Relaxed crystal structures

Cu3TaTe4 (P-43m), relaxed in r2SCAN:
{"group": "P-43m", "cell": {"a": 5.962}, "sites": [["Ta", "1a", 0, 0, 0], ["Cu", "3d", 0.5, 0, 0], ["Te", "4e", 0.2564, 0.2564, 0.2564]]}

LiCu2TaTe4 (P-42m), relaxed in r2SCAN:
{"group": "P-42m", "cell": {"a": 5.941, "c": 6.617}, "sites": [["Ta", "1a", 0, 0, 0], ["Li", "1c", 0, 0, 0.5], ["Cu", "2e", 0.5, 0, 0], ["Te", "4n", 0.2559, 0.2559, 0.232]]}

Cu2ZnHfTe4 (P-42m), relaxed in PBE:
{"group": "P-42m", "cell": {"a": 6.075, "c": 6.242}, "sites": [["Hf", "1a", 0, 0, 0], ["Zn", "1c", 0, 0, 0.5], ["Cu", "2e", 0.5, 0, 0], ["Te", "4n", 0.2622, 0.2622, 0.2516]]}

Cu2ZnHfTe4 (P-42m), relaxed in r2SCAN:
{"group": "P-42m", "cell": {"a": 6.025, "c": 6.195}, "sites": [["Hf", "1a", 0, 0, 0], ["Zn", "1c", 0, 0, 0.5], ["Cu", "2e", 0.5, 0, 0], ["Te", "4n", 0.2622, 0.2622, 0.2526]]}

Cu2BeHfTe4 (P-42m), relaxed in r2SCAN:
{"group": "P-42m", "cell": {"a": 5.978, "c": 5.971}, "sites": [["Hf", "1a", 0, 0, 0], ["Be", "1c", 0, 0, 0.5], ["Cu", "2e", 0.5, 0, 0], ["Te", "4n", 0.2557, 0.2557, 0.2715]]}

Cu2ZnZrTe4 (P-42m), relaxed in r2SCAN:
{"group": "P-42m", "cell": {"a": 6.047, "c": 6.195}, "sites": [["Zr", "1a", 0, 0, 0], ["Zn", "1c", 0, 0, 0.5], ["Cu", "2e", 0.5, 0, 0], ["Te", "4n", 0.2631, 0.2631, 0.253]]}

Cu2CdTiTe4 (P-42m), relaxed in r2SCAN:
{"group": "P-42m", "cell": {"a": 6.021, "c": 6.498}, "sites": [["Ti", "1a", 0, 0, 0], ["Cd", "1c", 0, 0, 0.5], ["Cu", "2e", 0.5, 0, 0], ["Te", "4n", 0.2599, 0.2599, 0.2263]]}
